Relaxed structures: Ga(010) on Ta2O5(100) (B-type pentoxide structure)

The metal film is strained to fit the substrate, and the learned potential PET-MAD placed it. DFT then relaxed the substrate's upper half and the film's two nearest planes, with the rest of the film rigid.

The strained film alone (48 Ga atoms), relaxed in r2SCAN+rVV10:
48
Lattice="4.8457 0 0 0 16.5367 0 0 0 33.525" pbc="T T F"
Ga 4.432 0.517 18.43
Ga 4.429 4.636 18.378
Ga 4.461 8.775 18.443
Ga 4.401 12.933 18.466
Ga 2.974 2.581 19.135
Ga 2.956 15.001 19.084
Ga 2.992 6.701 19.155
Ga 2.999 10.844 19.159
Ga 1.943 0.515 20.279
Ga 1.937 4.638 20.285
Ga 1.956 8.772 20.272
Ga 1.929 12.934 20.29
Ga 0.402 2.581 20.414
Ga 0.42 6.699 20.423
Ga 0.446 10.844 20.432
Ga 0.398 15.001 20.412
Ga 2.714 0.514 22.752
Ga 4.313 2.581 22.752
Ga 2.714 4.648 22.752
Ga 4.313 6.715 22.752
Ga 2.714 8.782 22.752
Ga 4.313 10.849 22.752
Ga 2.714 12.916 22.752
Ga 4.313 14.983 22.752
Ga 0.291 0.514 24.176
Ga 1.89 2.581 24.176
Ga 0.291 4.648 24.176
Ga 1.89 6.715 24.176
Ga 0.291 8.782 24.176
Ga 1.89 10.849 24.176
Ga 0.291 12.916 24.176
Ga 1.89 14.983 24.176
Ga 4.313 0.514 26.533
Ga 2.714 2.581 26.533
Ga 4.313 4.648 26.533
Ga 2.714 6.715 26.533
Ga 4.313 8.782 26.533
Ga 2.714 10.849 26.533
Ga 4.313 12.916 26.533
Ga 2.714 14.983 26.533
Ga 1.89 0.514 27.958
Ga 0.291 2.581 27.958
Ga 1.89 4.648 27.958
Ga 0.291 6.715 27.958
Ga 1.89 8.782 27.958
Ga 0.291 10.849 27.958
Ga 1.89 12.916 27.958
Ga 0.291 14.983 27.958

The substrate's slab alone (60 O and 24 Ta atoms), relaxed in r2SCAN+rVV10:
84
Lattice="4.8457 0 0 0 16.5367 0 0 0 33.525" pbc="T T F"
O 0.146 0.429 5.5
O 4.702 3.185 5.5
O 0.146 5.942 5.5
O 4.702 8.697 5.5
O 0.146 11.454 5.5
O 4.702 14.21 5.5
O 2.558 0.17 6.339
Ta 3.768 1.677 6.302
O 2.29 2.927 6.341
Ta 1.079 4.433 6.303
O 2.558 5.682 6.339
Ta 3.768 7.189 6.302
O 2.29 8.439 6.341
Ta 1.079 9.945 6.303
O 2.558 11.194 6.339
Ta 3.768 12.701 6.302
O 2.29 13.951 6.341
Ta 1.079 15.458 6.303
O 4.359 1.773 8.095
O 0.487 4.529 8.094
O 4.359 7.285 8.095
O 0.487 10.042 8.094
O 4.359 12.797 8.095
O 0.487 15.554 8.094
O 2.145 0.889 9.439
O 2.701 3.645 9.439
O 2.145 6.401 9.439
O 2.701 9.157 9.439
O 2.145 11.913 9.439
O 2.701 14.669 9.439
Ta 3.649 2.117 9.828
Ta 1.196 4.873 9.827
Ta 3.649 7.629 9.828
Ta 1.196 10.385 9.827
Ta 3.649 13.141 9.828
Ta 1.196 15.897 9.827
O 4.495 0.32 10.637
O 0.35 3.076 10.637
O 4.495 5.832 10.637
O 0.35 8.588 10.637
O 4.495 11.344 10.637
O 0.35 14.1 10.637
O 2.773 2.011 11.747
O 2.073 4.767 11.747
O 2.773 7.523 11.747
O 2.073 10.279 11.747
O 2.773 13.035 11.747
O 2.073 15.791 11.747
Ta 3.619 0.215 12.556
Ta 1.227 2.971 12.556
Ta 3.619 5.727 12.556
Ta 1.227 8.483 12.556
Ta 3.619 11.24 12.556
Ta 1.227 13.995 12.556
O 0.277 1.443 12.945
O 4.569 4.199 12.945
O 0.277 6.955 12.945
O 4.569 9.711 12.945
O 0.277 12.467 12.945
O 4.569 15.224 12.945
O 2.909 0.555 14.289
O 1.937 3.311 14.289
O 2.909 6.067 14.289
O 1.937 8.824 14.289
O 2.909 11.58 14.289
O 1.937 14.336 14.289
O 4.713 2.155 16.042
O 0.135 4.912 16.042
O 4.713 7.668 16.042
O 0.135 10.424 16.042
O 4.713 13.18 16.042
O 0.135 15.937 16.042
Ta 3.502 0.65 16.079
Ta 1.345 3.406 16.079
Ta 3.502 6.162 16.079
Ta 1.345 8.918 16.079
Ta 3.502 11.674 16.079
Ta 1.345 14.431 16.079
O 2.28 1.897 16.882
O 2.569 4.653 16.882
O 2.28 7.409 16.882
O 2.569 10.165 16.882
O 2.28 12.921 16.882
O 2.569 15.677 16.882

The strained film alone (48 Ga atoms), relaxed in r2SCAN+rVV10:
48
Lattice="4.8457 0 0 0 16.5367 0 0 0 33.525" pbc="T T F"
Ga 3.498 0.624 18.873
Ga 1.962 2.691 18.878
Ga 3.498 4.758 18.873
Ga 1.962 6.825 18.878
Ga 3.498 8.893 18.873
Ga 1.962 10.959 18.878
Ga 3.498 13.027 18.873
Ga 1.962 15.093 18.878
Ga 1.12 0.623 20.452
Ga 4.338 2.691 20.452
Ga 1.12 4.758 20.452
Ga 4.338 6.825 20.452
Ga 1.12 8.892 20.452
Ga 4.338 10.959 20.452
Ga 1.12 13.026 20.452
Ga 4.338 15.093 20.452
Ga 1.93 0.624 22.861
Ga 3.529 2.691 22.861
Ga 1.93 4.759 22.861
Ga 3.529 6.826 22.861
Ga 1.93 8.893 22.861
Ga 3.529 10.96 22.861
Ga 1.93 13.027 22.861
Ga 3.529 15.094 22.861
Ga 4.353 0.624 24.286
Ga 1.106 2.691 24.286
Ga 4.353 4.759 24.286
Ga 1.106 6.826 24.286
Ga 4.353 8.893 24.286
Ga 1.106 10.96 24.286
Ga 4.353 13.027 24.286
Ga 1.106 15.094 24.286
Ga 3.529 0.624 26.643
Ga 1.93 2.691 26.643
Ga 3.529 4.759 26.643
Ga 1.93 6.826 26.643
Ga 3.529 8.893 26.643
Ga 1.93 10.96 26.643
Ga 3.529 13.027 26.643
Ga 1.93 15.094 26.643
Ga 1.106 0.624 28.068
Ga 4.353 2.691 28.068
Ga 1.106 4.759 28.068
Ga 4.353 6.826 28.068
Ga 1.106 8.893 28.068
Ga 4.353 10.96 28.068
Ga 1.106 13.027 28.068
Ga 4.353 15.094 28.068
